Relaxed structures: Pnma PtSi(100) on P63mc MoN(10-11)

4 cells of PtSi(100) on 2 of MoN(10-11), with [001] along [1-210]; the film is strained by +4.2% and −3.3% in the plane and −0.3% along its normal. The learned potential PET-MAD placed the film on the substrate, for up to three pairs of terminations. DFT then relaxed up to 6 Å on each side of the interface, with the rest of the substrate held and the rest of the film rigid, and the same atoms of each slab alone.

The interface (64 Mo, 64 N, 40 Pt and 40 Si atoms), relaxed in r2SCAN+rVV10:
208
Lattice="5.7333 0 0 0 15.0239 0 0 0 40.96" pbc="T T F"
N 1.433 6.749 6.561
N 4.295 6.746 6.563
N 1.428 14.258 6.563
N 4.3 14.261 6.561
Mo 1.426 1.411 6.993
Mo 4.306 1.41 6.997
Mo 0 5.321 7.005
Mo 2.861 5.331 6.992
Mo 1.439 8.922 6.997
Mo 4.292 8.923 6.993
Mo 2.867 12.833 7.005
Mo 5.727 12.843 6.992
N 1.435 3.567 7.058
N 4.299 3.567 7.056
N 1.432 11.079 7.056
N 4.301 11.079 7.058
N 0.003 0.843 8.446
N 2.862 0.864 8.427
N 2.869 8.354 8.446
N 5.729 8.376 8.427
Mo 2.872 2.974 8.506
Mo 5.729 2.968 8.5
Mo 0.005 10.486 8.506
Mo 2.862 10.48 8.5
Mo 1.398 6.71 8.675
Mo 4.336 6.71 8.676
Mo 1.469 14.222 8.676
Mo 4.265 14.222 8.675
N 2.867 5.147 9.012
N 0 12.659 9.012
N 5.732 5.105 9.068
N 2.866 12.617 9.068
N 4.297 2.624 10.193
N 1.429 2.665 10.183
N 1.431 10.136 10.193
N 4.296 10.177 10.183
Mo 2.814 1.056 10.639
Mo 5.681 8.568 10.639
Mo 0.034 1.072 10.658
Mo 1.511 4.782 10.673
Mo 4.218 4.765 10.671
Mo 2.901 8.584 10.658
Mo 1.351 12.277 10.671
Mo 4.378 12.294 10.673
N 4.296 6.913 10.866
N 1.433 6.95 10.858
N 1.429 14.425 10.866
N 4.3 14.462 10.858
N 0 4.23 12.084
N 2.867 11.742 12.084
N 2.867 4.096 12.2
N 0 11.607 12.2
Mo 2.867 6.264 12.318
Mo 0 13.776 12.318
Mo 1.318 2.552 12.368
Mo 4.416 2.552 12.368
Mo 0 6.326 12.441
Mo 1.549 10.064 12.368
Mo 4.184 10.064 12.368
Mo 2.867 13.838 12.441
N 2.867 1.019 12.703
N 0 8.531 12.703
N 0 0.886 12.821
N 2.867 8.399 12.821
N 1.432 5.869 13.945
N 4.301 5.869 13.945
N 1.435 13.381 13.945
N 4.299 13.381 13.945
Mo 1.549 0.526 14.331
Mo 4.184 0.526 14.331
Mo 0 4.211 14.304
Mo 1.318 8.038 14.331
Mo 4.416 8.038 14.331
Mo 2.867 11.723 14.304
Mo 2.867 4.326 14.381
Mo 0 11.838 14.381
N 1.432 2.661 14.568
N 4.301 2.661 14.568
N 1.435 10.173 14.568
N 4.299 10.173 14.568
N 2.869 7.462 15.778
N 0.004 14.977 15.822
N 0.012 7.374 15.91
N 2.865 14.876 15.888
Mo 2.891 2.03 16.041
Mo 5.73 9.543 16.046
Mo 5.699 2.046 16.066
Mo 1.555 5.799 16.081
Mo 4.212 5.791 16.071
Mo 2.864 9.554 16.055
Mo 1.334 13.304 16.073
Mo 4.41 13.305 16.076
N 0.012 4.253 16.464
N 0.007 11.678 16.541
N 2.872 11.764 16.502
N 2.879 4.171 16.565
N 1.429 1.715 17.644
N 4.304 1.651 17.644
N 4.266 9.176 17.632
N 1.445 9.225 17.657
Mo 0.075 0.102 18.043
Mo 2.768 7.561 18.001
Mo 2.785 0.103 18.055
Mo 4.383 3.866 18.135
Mo 0.046 7.653 18.069
Mo 4.272 11.39 18.144
Mo 1.391 3.879 18.155
Mo 1.508 11.398 18.157
N 1.418 5.961 18.284
N 4.284 5.974 18.306
N 1.436 13.476 18.274
N 4.3 13.501 18.311
N 2.899 3.289 19.527
N 2.899 10.785 19.606
Mo 4.195 1.539 19.737
N 0.006 3.212 19.709
Mo 4.217 9.043 19.738
N 0.012 10.741 19.657
Mo 1.613 1.59 19.757
Mo 2.907 5.412 19.832
Mo 5.698 5.392 19.752
Mo 1.628 9.091 19.762
Mo 2.92 12.929 19.831
Mo 5.713 12.901 19.753
N 2.879 0.037 20.133
N 0.036 0.152 20.089
N 2.903 7.536 20.076
N 0.042 7.654 20.112
Si 5.571 3.217 21.51
Si 5.563 10.721 21.474
Si 5.479 7.12 21.735
Si 5.469 14.63 21.713
Pt 4.318 5.092 22.287
Pt 4.32 12.595 22.279
Pt 2.019 6.659 22.419
Pt 1.992 10.524 22.445
Pt 2.014 14.169 22.382
Pt 2.01 3.024 22.455
Pt 4.342 1.463 22.583
Pt 4.328 8.973 22.582
Si 0.841 4.932 23.335
Si 0.843 12.448 23.328
Si 0.915 1.203 23.376
Si 0.906 8.715 23.386
Si 3.723 3.415 24.227
Si 3.677 7.161 24.203
Si 3.72 10.926 24.215
Si 3.669 14.666 24.187
Pt 4.998 5.368 25.142
Pt 4.996 12.882 25.134
Pt 5.006 1.611 25.274
Pt 1.493 3.558 25.323
Pt 1.478 7.318 25.313
Pt 5.006 9.128 25.274
Pt 1.492 11.076 25.317
Pt 1.475 14.829 25.302
Si 2.73 1.617 26.176
Si 2.738 5.385 26.173
Si 2.729 9.138 26.176
Si 2.738 12.9 26.171
Si 5.555 3.271 27.06
Si 5.555 7.027 27.06
Si 5.555 10.783 27.06
Si 5.555 14.539 27.06
Pt 4.295 1.381 27.994
Pt 4.295 5.138 27.994
Pt 4.295 8.893 27.994
Pt 4.295 12.649 27.994
Pt 2.111 3.261 28.069
Pt 2.111 7.017 28.069
Pt 2.111 10.773 28.069
Pt 2.111 14.529 28.069
Si 0.851 1.378 28.997
Si 0.851 5.133 28.997
Si 0.851 8.889 28.997
Si 0.851 12.645 28.997
Si 3.671 3.259 29.908
Si 3.671 7.015 29.908
Si 3.671 10.771 29.908
Si 3.671 14.527 29.908
Pt 4.932 1.379 30.751
Pt 4.932 5.135 30.751
Pt 4.932 8.891 30.751
Pt 4.932 12.647 30.751
Pt 1.378 3.257 30.854
Pt 1.378 7.013 30.854
Pt 1.378 10.769 30.854
Pt 1.378 14.524 30.854
Si 2.671 1.379 31.856
Si 2.671 5.135 31.856
Si 2.671 8.891 31.856
Si 2.671 12.647 31.856
Si 5.58 3.259 32.771
Si 5.58 7.014 32.771
Si 5.58 10.771 32.771
Si 5.58 14.527 32.771
Pt 4.393 1.381 33.558
Pt 4.393 5.137 33.558
Pt 4.393 8.893 33.558
Pt 4.393 12.649 33.558
Pt 2.126 3.258 33.663
Pt 2.126 7.014 33.663
Pt 2.126 10.77 33.663
Pt 2.126 14.526 33.663
Si 0.911 1.38 34.421
Si 0.911 5.136 34.421
Si 0.911 8.892 34.421
Si 0.911 12.648 34.421

The strained slab of Pnma PtSi(100) alone (40 Pt and 40 Si atoms), relaxed in r2SCAN+rVV10:
80
Lattice="5.7333 0 0 0 15.0239 0 0 0 25.92" pbc="T T F"
Si 5.54 3.208 6.508
Si 5.54 6.964 6.508
Si 5.54 10.719 6.508
Si 5.539 14.476 6.509
Pt 4.345 1.314 7.297
Pt 4.346 5.07 7.297
Pt 4.346 8.826 7.297
Pt 4.346 12.581 7.297
Pt 2.052 3.216 7.457
Pt 2.052 6.972 7.457
Pt 2.052 10.728 7.457
Pt 2.052 14.484 7.458
Si 0.878 1.354 8.216
Si 0.878 5.109 8.216
Si 0.878 8.865 8.216
Si 0.879 12.621 8.216
Si 3.814 3.469 9.125
Si 3.814 7.226 9.125
Si 3.814 10.982 9.125
Si 3.814 14.738 9.125
Pt 5.115 1.692 10.123
Pt 5.115 5.447 10.123
Pt 5.115 9.204 10.123
Pt 5.115 12.96 10.123
Pt 1.569 3.617 10.258
Pt 1.569 7.373 10.258
Pt 1.569 11.129 10.258
Pt 1.569 14.885 10.258
Si 2.841 1.681 11.078
Si 2.841 5.437 11.078
Si 2.841 9.193 11.078
Si 2.841 12.949 11.078
Si 5.645 3.357 11.99
Si 5.645 7.113 11.99
Si 5.645 10.869 11.99
Si 5.645 14.625 11.99
Pt 4.385 1.468 12.924
Pt 4.385 5.224 12.924
Pt 4.385 8.98 12.924
Pt 4.385 12.736 12.924
Pt 2.201 3.347 12.998
Pt 2.201 7.103 12.998
Pt 2.201 10.859 12.998
Pt 2.201 14.615 12.998
Si 0.941 1.464 13.927
Si 0.941 5.22 13.927
Si 0.941 8.976 13.927
Si 0.941 12.732 13.927
Si 3.761 3.345 14.838
Si 3.761 7.101 14.838
Si 3.761 10.857 14.838
Si 3.761 14.613 14.838
Pt 5.022 1.465 15.681
Pt 5.022 5.221 15.681
Pt 5.022 8.977 15.681
Pt 5.022 12.733 15.681
Pt 1.468 3.343 15.784
Pt 1.468 7.099 15.784
Pt 1.468 10.855 15.784
Pt 1.468 14.611 15.784
Si 2.761 1.465 16.786
Si 2.761 5.221 16.786
Si 2.761 8.977 16.786
Si 2.761 12.733 16.786
Si 5.67 3.345 17.701
Si 5.67 7.101 17.701
Si 5.67 10.857 17.701
Si 5.67 14.613 17.701
Pt 4.483 1.467 18.488
Pt 4.483 5.223 18.488
Pt 4.483 8.979 18.488
Pt 4.483 12.735 18.488
Pt 2.216 3.344 18.593
Pt 2.216 7.1 18.593
Pt 2.216 10.856 18.593
Pt 2.216 14.612 18.593
Si 1.001 1.466 19.351
Si 1.001 5.222 19.351
Si 1.001 8.978 19.351
Si 1.001 12.734 19.351
